Relaxed structures: Pnma Nb2C(201) on Fm-3m TiC(100)

1 cell of Nb2C(201) on 5 of TiC(100), with [010] along [011]; the film is strained by +3.5% and −0.9% in the plane and −0.7% along its normal. The learned potential PET-MAD placed the film on the substrate, for up to three pairs of terminations. DFT then relaxed up to 6 Å on each side of the interface, with the rest of the substrate held and the rest of the film rigid, and the same atoms of each slab alone.

The interface (46 C, 32 Nb and 30 Ti atoms), relaxed in r2SCAN+rVV10:
108
Lattice="3.0589 0 0 0 15.2945 0 0 0 40.32" pbc="T T F"
C 3.058 0 7.296
C 3.058 3.059 7.296
C 3.058 6.118 7.296
C 3.058 9.177 7.296
C 3.058 12.236 7.296
Ti 1.528 1.53 7.397
Ti 1.528 4.589 7.397
Ti 1.528 7.648 7.397
Ti 1.528 10.707 7.397
Ti 1.528 13.766 7.397
Ti 3.058 0.002 9.486
C 1.528 1.529 9.469
Ti 3.058 3.061 9.486
C 1.528 4.588 9.469
Ti 3.058 6.12 9.486
C 1.528 7.647 9.469
Ti 3.058 9.178 9.486
C 1.528 10.706 9.469
Ti 3.058 12.237 9.486
C 1.528 13.764 9.469
C 3.059 -0.001 11.622
Ti 1.528 1.532 11.63
C 3.059 3.058 11.622
Ti 1.528 4.591 11.63
C 3.059 6.117 11.622
Ti 1.528 7.649 11.63
C 3.059 9.176 11.622
Ti 1.528 10.708 11.63
C 3.059 12.235 11.622
Ti 1.528 13.767 11.63
Ti 3.058 9.165 13.741
Ti 3.058 12.255 13.732
Ti 3.058 0.022 13.799
C 1.529 1.535 13.823
Ti 3.058 3.06 13.827
C 1.529 4.589 13.812
Ti 3.058 6.098 13.797
C 1.529 7.64 13.812
C 1.529 10.697 13.764
C 1.529 13.779 13.776
Ti 1.529 10.692 15.809
C 3.058 12.216 15.845
Ti 1.529 7.647 15.887
Ti 1.529 13.794 15.897
Ti 1.529 1.519 16.009
C 3.058 3.054 16.005
Ti 1.529 4.597 15.989
C 3.058 6.156 16.007
C 3.058 9.181 15.964
C 3.058 15.291 16.015
Ti 3.059 12.211 17.814
Ti 3.058 9.299 18
Ti 3.058 3.023 18.139
C 1.529 4.665 18.11
Ti 3.058 6.218 18.129
C 1.529 13.657 18.085
Ti 3.058 15.165 18.183
C 1.529 1.459 18.281
C 1.529 10.758 18.381
C 1.529 7.811 18.588
C 1.529 7.064 19.864
Nb 1.529 12.537 20.014
Nb 1.529 4.709 20.159
C 3.058 3.151 20.299
Nb 1.529 1.646 20.441
Nb 1.529 9.36 20.434
Nb 3.058 6.892 21.549
Nb 3.058 14.472 21.757
C 3.058 9.092 21.953
C 1.529 12.948 22.168
Nb 3.058 3.722 22.421
Nb 3.058 11.383 22.41
Nb 1.529 1.289 23.501
Nb 1.529 8.851 23.509
C 3.058 15.049 23.831
C 1.529 3.557 23.877
Nb 1.529 5.835 24.148
Nb 1.528 13.533 24.224
Nb 0 3.372 25.344
Nb 3.058 10.954 25.355
C 0 5.632 25.715
C 1.529 9.455 25.739
Nb 3.057 0.342 25.971
Nb 0 7.918 26.073
Nb 1.53 13.13 27.121
Nb 1.531 5.41 27.226
C 1.527 0.128 27.483
C 3.058 11.594 27.458
Nb 1.529 10.088 27.845
Nb 1.528 2.383 27.853
Nb 0.001 7.512 29.039
Nb 0 15.204 28.98
C 3.057 2.156 29.319
C 1.529 6.001 29.435
Nb 3.057 12.162 29.603
Nb 0.001 4.431 29.74
Nb 1.53 1.908 30.811
Nb 1.528 9.684 30.826
C 3.058 8.095 31.109
C 1.526 11.982 31.129
Nb 1.526 14.218 31.444
Nb 1.53 6.569 31.526
Nb 3.058 3.894 32.562
Nb 3.054 11.86 32.56
C 3.055 14.042 32.847
Nb 0.001 0.939 33.11
C 1.528 2.491 33.059
Nb 0.018 8.946 33.065

The strained slab of Pnma Nb2C(201) alone (16 C and 32 Nb atoms), relaxed in r2SCAN+rVV10:
48
Lattice="3.0589 0 0 0 15.2945 0 0 0 26.88" pbc="T T F"
Nb 1.535 4.822 6.8
C 0.012 3.275 6.937
Nb 1.754 12.241 6.925
C 1.531 6.977 7.143
Nb 1.499 9.165 7.443
Nb 1.546 1.853 7.459
Nb 3.052 6.829 8.546
Nb 0.029 14.41 8.502
C 3.038 9.065 8.899
C 1.549 12.908 8.928
Nb 0.005 3.88 9.187
Nb 3.045 11.368 9.271
Nb 1.533 1.34 10.25
Nb 1.52 8.86 10.421
C 0.006 15.081 10.605
C 1.534 3.626 10.693
Nb 1.532 13.559 11.002
Nb 1.532 5.858 11.065
Nb 0.003 3.395 12.184
Nb 0.002 10.977 12.194
C 0.003 5.655 12.554
C 1.532 9.478 12.579
Nb 0.001 0.365 12.811
Nb 0.003 7.941 12.912
Nb 1.533 13.153 13.961
Nb 1.534 5.433 14.066
C 1.531 0.151 14.323
C 0.003 11.617 14.298
Nb 1.531 2.406 14.692
Nb 1.532 10.111 14.684
Nb 0.003 15.227 15.82
Nb 0.004 7.535 15.878
C 0.002 2.179 16.158
C 1.532 6.024 16.275
Nb 0.001 12.185 16.442
Nb 0.004 4.454 16.579
Nb 1.533 1.931 17.651
Nb 1.532 9.707 17.666
C 0.002 8.117 17.949
C 1.529 12.005 17.969
Nb 1.53 14.241 18.284
Nb 1.533 6.592 18.366
Nb 0.003 3.917 19.402
Nb 3.057 11.883 19.4
C 3.058 14.065 19.687
Nb 0.004 0.962 19.95
C 1.531 2.514 19.899
Nb 0.021 8.969 19.904

The interface (46 C, 32 Nb and 30 Ti atoms), relaxed in r2SCAN+rVV10:
108
Lattice="3.0589 0 0 0 15.2945 0 0 0 40.32" pbc="T T F"
C 3.058 0 7.268
C 3.058 3.059 7.268
C 3.058 6.118 7.268
C 3.058 9.177 7.268
C 3.058 12.236 7.268
Ti 1.528 1.53 7.369
Ti 1.528 4.589 7.369
Ti 1.528 7.648 7.369
Ti 1.528 10.707 7.369
Ti 1.528 13.766 7.369
C 1.528 1.529 9.441
C 1.528 4.588 9.441
C 1.528 7.647 9.441
C 1.528 10.706 9.441
C 1.528 13.764 9.441
Ti 3.058 0.002 9.458
Ti 3.058 3.061 9.458
Ti 3.058 6.12 9.458
Ti 3.058 9.178 9.458
Ti 3.058 12.237 9.458
C 3.059 -0.001 11.595
Ti 1.528 1.532 11.602
C 3.059 3.058 11.595
Ti 1.528 4.591 11.602
C 3.059 6.117 11.595
Ti 1.528 7.649 11.602
C 3.059 9.176 11.595
Ti 1.528 10.708 11.602
C 3.059 12.235 11.595
Ti 1.528 13.767 11.602
Ti 3.058 6.105 13.727
Ti 3.058 9.181 13.718
C 1.529 1.522 13.768
Ti 3.058 3.047 13.761
C 1.529 4.583 13.764
C 1.529 7.648 13.75
C 1.529 10.71 13.781
Ti 3.058 12.246 13.768
C 1.529 13.755 13.787
Ti 3.058 15.284 13.781
Ti 1.529 7.634 15.815
Ti 1.529 1.53 15.919
Ti 1.529 4.588 15.883
C 3.058 6.128 15.893
C 3.058 9.17 15.896
Ti 1.529 10.716 15.869
C 3.058 15.27 15.947
C 3.058 3.075 15.961
C 3.058 12.192 15.994
Ti 1.529 13.724 15.957
Ti 3.058 6.128 17.932
Ti 3.058 9.086 17.888
C 1.529 1.554 18.036
Ti 3.058 15.226 18.033
Ti 3.058 3.169 18.073
C 1.529 4.683 18.164
Ti 3.058 12.16 18.184
C 1.529 13.67 18.167
C 1.529 7.623 18.315
C 1.529 10.57 18.465
C 1.529 11.22 19.818
Nb 1.529 1.407 20.076
Nb 1.529 8.977 20.14
C 3.058 15.21 20.28
Nb 1.529 5.944 20.375
Nb 1.529 13.674 20.35
Nb 0 11.295 21.481
Nb 3.058 3.486 21.659
C 0 5.723 21.889
C 1.529 1.964 22.124
Nb 0 7.93 22.327
Nb 3.058 0.416 22.433
Nb 1.53 5.545 23.448
Nb 1.529 13.148 23.462
C 1.53 7.776 23.844
C 0 11.637 23.765
Nb 1.529 10.108 24.047
Nb 1.528 2.567 24.156
Nb 0 15.29 25.248
Nb 0.001 7.569 25.352
C 3.057 2.288 25.61
C 1.529 13.754 25.585
Nb 3.057 4.542 25.979
Nb 3.058 12.248 25.971
Nb 1.529 2.081 27.121
Nb 1.528 9.664 27.132
C 1.53 4.341 27.491
C 0 8.165 27.516
Nb 1.527 14.346 27.748
Nb 1.53 6.628 27.849
Nb 3.058 11.833 28.897
Nb 0.002 4.111 29.014
C 1.529 10.283 29.208
C 3.056 14.121 29.249
Nb 0.001 8.783 29.615
Nb 3.056 1.076 29.669
Nb 1.525 6.241 30.74
Nb 1.528 13.897 30.777
C 3.055 4.729 31.146
C 1.528 0.846 31.169
Nb 1.529 10.864 31.358
Nb 1.529 3.162 31.52
Nb 3.057 8.473 32.528
Nb 0.001 0.561 32.596
C 3.057 10.751 32.767
C 1.526 7.007 32.905
Nb 3.054 12.806 33.026
Nb 3.057 5.489 33.115

The strained slab of Pnma Nb2C(201) alone (16 C and 32 Nb atoms), relaxed in r2SCAN+rVV10:
48
Lattice="3.0589 0 0 0 15.2945 0 0 0 26.88" pbc="T T F"
Nb 1.533 1.021 6.869
Nb 1.533 8.963 6.867
C 0.004 14.806 7.086
C 1.534 10.996 7.182
Nb 1.535 5.891 7.362
Nb 1.533 13.325 7.499
Nb 0.004 3.333 8.438
Nb 0.005 10.876 8.586
C 1.533 1.758 8.835
C 0.005 5.623 8.785
Nb 0.006 7.878 9.211
Nb 0.004 0.234 9.272
Nb 1.535 5.411 10.315
Nb 1.534 12.981 10.38
C 1.536 7.654 10.727
C 0.005 11.464 10.764
Nb 1.533 2.372 10.968
Nb 1.534 9.941 11.098
Nb 0.005 15.146 12.134
Nb 0.007 7.426 12.239
C 0.003 2.144 12.496
C 1.534 13.61 12.471
Nb 0.003 4.399 12.866
Nb 0.004 12.105 12.858
Nb 1.534 1.938 14.007
Nb 1.533 9.52 14.018
C 1.535 4.198 14.378
C 0.005 8.021 14.403
Nb 1.532 14.203 14.634
Nb 1.535 6.484 14.736
Nb 0.004 11.689 15.784
Nb 0.007 3.968 15.9
C 1.534 10.14 16.094
C 0.002 13.977 16.135
Nb 0.006 8.639 16.501
Nb 0.002 0.933 16.555
Nb 1.53 6.098 17.626
Nb 1.533 13.753 17.663
C 0.001 4.585 18.033
C 1.533 0.702 18.055
Nb 1.534 10.721 18.245
Nb 1.535 3.019 18.406
Nb 0.004 8.33 19.414
Nb 0.006 0.417 19.482
C 0.004 10.608 19.653
C 1.531 6.864 19.791
Nb 0 12.662 19.912
Nb 0.004 5.346 20.002

The interface (46 C, 32 Nb and 30 Ti atoms), relaxed in r2SCAN+rVV10:
108
Lattice="3.0589 0 0 0 15.2945 0 0 0 40.32" pbc="T T F"
C 3.058 0 6.531
C 3.058 3.059 6.531
C 3.058 6.118 6.531
C 3.058 9.177 6.531
C 3.058 12.236 6.531
Ti 1.528 1.53 6.632
Ti 1.528 4.589 6.632
Ti 1.528 7.648 6.632
Ti 1.528 10.707 6.632
Ti 1.528 13.766 6.632
Ti 3.058 0.002 8.721
C 1.528 1.529 8.705
Ti 3.058 3.061 8.721
C 1.528 4.588 8.705
Ti 3.058 6.12 8.721
C 1.528 7.647 8.705
Ti 3.058 9.178 8.721
C 1.528 10.706 8.705
Ti 3.058 12.237 8.721
C 1.528 13.764 8.705
C 3.059 -0.001 10.858
Ti 1.528 1.532 10.866
C 3.059 3.058 10.858
Ti 1.528 4.591 10.866
C 3.059 6.117 10.858
Ti 1.528 7.649 10.866
C 3.059 9.176 10.858
Ti 1.528 10.708 10.866
C 3.059 12.235 10.858
Ti 1.528 13.767 10.866
Ti 3.058 0.004 13.015
C 1.529 1.535 13.044
Ti 3.058 3.067 13.029
C 1.529 4.578 13.044
Ti 3.058 6.1 13.033
C 1.529 7.636 13.025
Ti 3.058 9.164 13
C 1.529 10.705 13.025
Ti 3.058 12.246 12.999
C 1.529 13.775 13.023
Ti 1.529 10.718 15.111
Ti 1.529 13.796 15.143
C 3.058 0.012 15.211
Ti 1.529 1.533 15.159
C 3.058 3.042 15.244
Ti 1.529 4.571 15.22
C 3.058 6.09 15.208
Ti 1.529 7.598 15.155
C 3.058 9.173 15.164
C 3.058 12.245 15.158
Ti 3.058 9.166 17.157
Ti 3.058 12.296 17.175
Ti 3.058 0.023 17.298
C 1.529 7.656 17.346
C 1.529 1.495 17.449
Ti 3.058 2.976 17.357
Ti 3.058 6.074 17.369
C 1.529 13.786 17.422
C 1.529 4.523 17.471
C 1.529 10.729 17.524
Nb 1.529 7.702 19.45
Nb 3.058 10.825 19.443
C 3.058 6.115 19.541
Nb 1.529 4.586 19.616
Nb 1.529 13.609 19.581
C 1.529 9.824 20.54
C 3.058 12.49 20.759
Nb 3.058 1.737 20.935
C 1.528 0.217 21.24
Nb 3.058 9.132 21.733
Nb 3.058 6.281 21.755
Nb 3.058 14.198 22.002
Nb 1.529 11.607 22.184
Nb 1.528 3.792 22.75
C 3.057 2.303 23.074
C 1.529 5.972 23.252
Nb 1.528 0.817 23.545
Nb 1.529 8.116 23.707
Nb 3.059 5.745 24.724
Nb 3.057 13.327 24.734
C 0 8.005 25.094
C 1.529 11.828 25.119
Nb 3.056 2.715 25.351
Nb 0 10.291 25.452
Nb 1.529 0.209 26.501
Nb 1.531 7.783 26.605
C 3.058 13.967 26.838
C 1.527 2.501 26.863
Nb 1.527 4.756 27.232
Nb 1.528 12.462 27.224
Nb 3.058 2.298 28.354
Nb 0 9.912 28.358
C 3.057 4.536 28.703
C 1.529 8.389 28.745
Nb 0.002 14.507 29.004
Nb 0.001 6.816 29.089
Nb 1.53 4.31 30.189
Nb 1.535 11.986 30.272
C 1.531 14.338 30.51
C 0.003 10.502 30.603
Nb 1.533 1.296 30.801
Nb 1.532 8.989 30.788
Nb 0.001 6.341 31.923
Nb 0.005 14.303 31.976
C 0.004 1.177 32.295
C 1.529 4.981 32.416
Nb 0.001 3.416 32.546
Nb 1.535 1.015 33.72

The strained slab of Pnma Nb2C(201) alone (16 C and 32 Nb atoms), relaxed in r2SCAN+rVV10:
48
Lattice="3.0589 0 0 0 15.2945 0 0 0 28.8" pbc="T T F"
Nb 3.057 10.289 6.622
Nb 1.527 7.865 7.75
C 3.057 6.322 7.911
C 1.527 10.115 8.034
Nb 1.527 4.921 8.441
Nb 1.527 12.306 8.388
Nb 3.056 9.965 9.541
Nb 3.056 2.277 9.571
C 1.526 0.767 9.723
C 3.056 12.236 9.846
Nb 3.056 14.586 10.111
Nb 3.056 6.969 10.161
Nb 1.526 4.465 11.251
Nb 1.527 12.03 11.359
C 3.055 2.913 11.613
C 1.527 6.752 11.661
Nb 1.526 1.379 12
Nb 1.527 8.986 12.023
Nb 3.056 6.529 13.144
Nb 3.055 14.111 13.155
C 3.057 8.789 13.514
C 1.527 12.612 13.539
Nb 3.054 3.498 13.771
Nb 3.057 11.075 13.872
Nb 1.527 0.992 14.921
Nb 1.528 8.566 15.026
C 1.525 3.285 15.283
C 3.056 14.751 15.258
Nb 1.526 13.245 15.644
Nb 1.525 5.54 15.652
Nb 3.056 3.081 16.774
Nb 3.057 10.695 16.778
C 3.055 5.32 17.124
C 1.527 9.172 17.165
Nb 0 15.291 17.424
Nb 3.058 7.6 17.509
Nb 1.528 5.094 18.609
Nb 1.533 12.769 18.692
C 1.529 15.122 18.93
C 0.001 11.285 19.023
Nb 1.531 2.079 19.221
Nb 1.53 9.772 19.208
Nb 3.058 7.125 20.343
Nb 0.003 15.087 20.396
C 0.002 1.96 20.715
C 1.527 5.765 20.836
Nb 3.058 4.2 20.966
Nb 1.533 1.798 22.14
